Relaxed surfaces of Mo6B5 (Amm2)

Miller indices refer to the conventional cell with roughly a = 9.1 Å, b = 3.1 Å, c = 8.4 Å. A slab's termination, or an adsorbate's site, needn't be the most stable one. Unless it was free, the lattice is the bulk crystal's, which may come from another functional.

A (001) slab (15 B and 18 Mo atoms), relaxed in PBEsol with the first 16 atoms held:
33
Lattice="3.1165 0 0 0 9.1276 0 0 0 26.1194" pbc="T T F"
B 1.558 2.991 10.455
B 1.558 6.136 10.455
B 1.558 1.495 11.477
B 1.558 4.564 11.491
B 1.558 7.632 11.477
Mo 0 0 12.165
Mo 0 3.02 12.211
Mo 0 6.108 12.211
Mo 1.558 1.48 13.94
Mo 1.558 7.647 13.94
Mo 1.558 4.564 13.964
B 0 2.991 14.642
B 0 6.136 14.642
B 0 1.495 15.664
B 0 4.564 15.678
B 0 7.632 15.664
B 0 1.533 7.508
B 0 7.594 7.508
B 0 4.564 7.556
Mo 1.558 0 7.906
Mo 1.558 3.031 7.984
Mo 1.558 6.097 7.984
Mo 0 1.449 9.773
Mo 0 4.564 9.791
Mo 0 7.679 9.773
Mo 1.558 0 16.412
Mo 1.558 3.008 16.373
Mo 1.558 6.12 16.373
Mo 0 1.554 18.074
Mo 0 7.573 18.074
Mo 0 4.564 18.189
B 1.558 2.981 18.608
B 1.558 6.146 18.608

A (311) slab (25 B and 30 Mo atoms), relaxed in PBEsol with the first 21 atoms held:
55
Lattice="4.4677 0 0 -1.2068 12.6528 0 0 0 23.8579" pbc="T T F"
Mo 2.259 1.559 10.041
Mo 3.324 5.811 10.063
B 3.439 3.54 10.247
B 1.145 11.902 10.176
B 3.323 0.133 11.526
B -0.071 4.373 11.54
B 1.016 8.553 11.504
Mo 0.073 2.084 11.722
Mo 1.117 6.297 11.695
Mo 2.247 10.487 11.691
Mo 3.324 7.947 12.113
Mo -0.035 12.189 12.148
Mo 2.237 3.789 12.17
B 0.058 9.879 12.283
B 2.352 1.518 12.354
B 3.31 2.35 13.647
B -0.071 6.53 13.611
B 1.029 10.763 13.633
Mo 3.454 0.062 13.829
Mo 0.03 4.274 13.802
Mo 1.16 8.464 13.798
B 2.365 8.194 7.347
B -1.178 12.567 7.333
B 1.121 4.118 7.371
Mo 1.134 1.869 7.647
Mo 3.11 10.266 7.593
B 3.405 1.238 7.702
Mo 2.349 6.053 7.671
B 0.146 5.547 7.882
Mo 0.084 7.882 7.949
Mo 1.046 11.947 7.94
Mo 3.38 3.54 7.987
B 1.024 6.362 9.395
B 2.101 10.564 9.44
B -0.045 2.152 9.459
Mo 2.19 8.297 9.619
Mo -1.14 12.528 9.625
Mo 1.172 4.11 9.665
Mo -0.077 9.944 9.984
Mo 2.219 5.908 14.157
Mo 3.355 10.159 14.226
Mo 1.165 1.769 14.337
B 3.429 7.859 14.364
B 0.085 12.139 14.459
B 2.251 0.286 15.848
Mo 3.322 2.335 15.784
Mo 0.061 6.485 15.854
Mo 1.175 10.667 15.872
Mo 1.155 3.951 16.103
B 3.344 4.567 16.125
Mo 2.263 8.167 16.201
B -0.034 8.764 16.16
Mo -1.156 12.385 16.246
B 2.272 5.896 16.424
B 3.401 10.156 16.53

A (100) slab (20 B and 24 Mo atoms), relaxed in PBEsol:
44
Lattice="4.4677 0 0 -2.1739 5.8416 0 0 0 32.8351" pbc="T T F"
Mo 1.188 0.428 7.505
B -0.058 1.668 8.762
Mo 2.208 2.444 8.811
B -1.151 4.526 8.755
Mo 1.135 5.468 8.757
Mo 1.138 0.423 10.348
B 3.434 1.281 10.261
Mo 0.067 3.352 10.306
B 2.349 4.203 10.269
Mo 2.262 2.503 11.828
Mo 1.169 5.423 11.848
B -0.066 1.635 11.857
B -1.155 4.557 11.865
Mo 1.162 0.434 13.406
B 3.433 1.279 13.418
Mo 0.074 3.353 13.387
B 2.351 4.2 13.42
B -0.07 1.636 14.92
Mo 2.236 2.498 14.941
B -1.154 4.56 14.916
Mo 1.153 5.415 14.938
Mo 1.117 0.416 16.425
Mo 0.03 3.336 16.41
B -0.067 1.639 17.919
Mo 2.24 2.494 17.897
B -1.157 4.557 17.915
Mo 1.149 5.419 17.894
Mo 1.161 0.432 19.448
B 3.438 1.279 19.415
Mo 0.075 3.355 19.429
B 2.346 4.2 19.417
B -0.068 1.636 20.971
Mo 2.256 2.502 20.987
B -1.153 4.556 20.978
Mo 1.175 5.424 21.008
Mo 1.154 0.431 22.529
Mo 0.051 3.344 22.487
B 3.436 1.282 22.566
B 2.347 4.202 22.574
Mo 1.121 5.365 24.024
B -0.064 1.605 24.08
Mo 2.222 2.547 24.078
B -1.145 4.588 24.073
Mo 0.101 3.349 25.33

A (101) slab (20 B and 24 Mo atoms), relaxed in PBEsol with the first 16 atoms held:
44
Lattice="3.1165 0 0 0 12.3872 0 0 0 26.6632" pbc="T T F"
B 0 9.935 11.181
Mo 0 4.273 11.688
Mo 1.558 6.577 11.922
B 1.558 2.649 12.202
B 1.558 0.79 12.501
Mo 1.558 9.298 12.698
Mo 0 11.589 13.006
B 0 7.731 13.202
B 0 5.938 13.461
Mo 0 1.998 13.776
Mo 1.558 4.32 14.024
B 1.558 0.378 14.266
Mo 1.558 7.104 14.774
Mo 0 9.407 15.007
B 0 5.48 15.287
B 0 3.62 15.587
B 0 0.224 7.506
Mo 0 8.728 7.699
Mo 1.558 11.031 7.918
B 1.558 7.328 8.194
Mo 1.558 1.401 8.57
Mo 0 3.657 8.963
B 0 12.206 9.198
B 0 10.32 9.429
Mo 0 6.457 9.539
Mo 1.558 8.758 9.962
B 1.558 4.893 10.09
B 1.558 3.101 10.397
Mo 1.558 11.539 10.712
Mo 0 1.497 10.915
Mo 0 12.099 15.822
Mo 1.558 2.012 16.096
B 1.558 10.518 16.352
B 1.558 8.722 16.538
Mo 1.558 4.793 16.87
Mo 0 7.107 17.136
B 0 3.162 17.385
B 0 1.327 17.746
Mo 0 9.835 17.853
Mo 1.558 12.145 18.045
B 1.558 8.209 18.305
B 1.558 6.386 18.6
Mo 1.558 2.61 18.834
Mo 0 4.853 19.069

A (013) slab (25 B and 30 Mo atoms), relaxed in PBEsol with the first 16 atoms held:
55
Lattice="6.2758 0 0 0 9.1276 0 0 0 23.669" pbc="T T F"
B 0.808 1.495 10.131
B 0.818 4.564 10.141
B 0.808 7.632 10.131
B 4.081 2.991 11.449
B 4.081 6.136 11.449
Mo 0.107 0 11.683
Mo 0.137 3.02 11.717
Mo 0.137 6.108 11.717
Mo 2.452 1.48 11.965
Mo 2.467 4.564 11.983
Mo 2.452 7.647 11.965
B 4.763 1.495 12.21
B 4.772 4.564 12.22
B 4.763 7.632 12.21
B 1.759 2.991 13.528
B 1.759 6.136 13.528
B 2.443 2.991 7.339
B 3.059 4.564 7.329
B 2.443 6.136 7.339
Mo 4.741 0 7.702
Mo 4.715 3.104 7.7
Mo 4.715 6.023 7.7
Mo 0.779 1.508 7.901
Mo 0.854 4.564 7.886
Mo 0.779 7.619 7.901
B 3.141 1.567 8.015
B 3.141 7.56 8.015
B 0.135 3.008 9.383
B 0.135 6.12 9.383
Mo 2.363 0 9.485
Mo 2.471 3.019 9.685
Mo 2.471 6.109 9.685
Mo 4.768 1.47 9.842
Mo 4.768 7.657 9.842
Mo 4.776 4.564 9.901
Mo 4.073 0 13.787
Mo 4.113 3.031 13.799
Mo 4.113 6.096 13.799
Mo 0.132 1.449 14.03
Mo 0.139 4.564 14.05
Mo 0.132 7.679 14.03
B 2.438 1.498 14.296
B 2.45 4.564 14.292
B 2.438 7.63 14.296
Mo 1.661 0 15.797
Mo 1.8 3.033 15.815
Mo 1.8 6.095 15.815
Mo 4.197 1.529 15.946
Mo 4.197 7.598 15.946
Mo 4.211 4.564 15.992
B 5.814 3.051 16.123
B 5.814 6.076 16.123
B 0.174 1.535 16.303
B 0.174 7.593 16.303
B 0.191 4.564 16.37
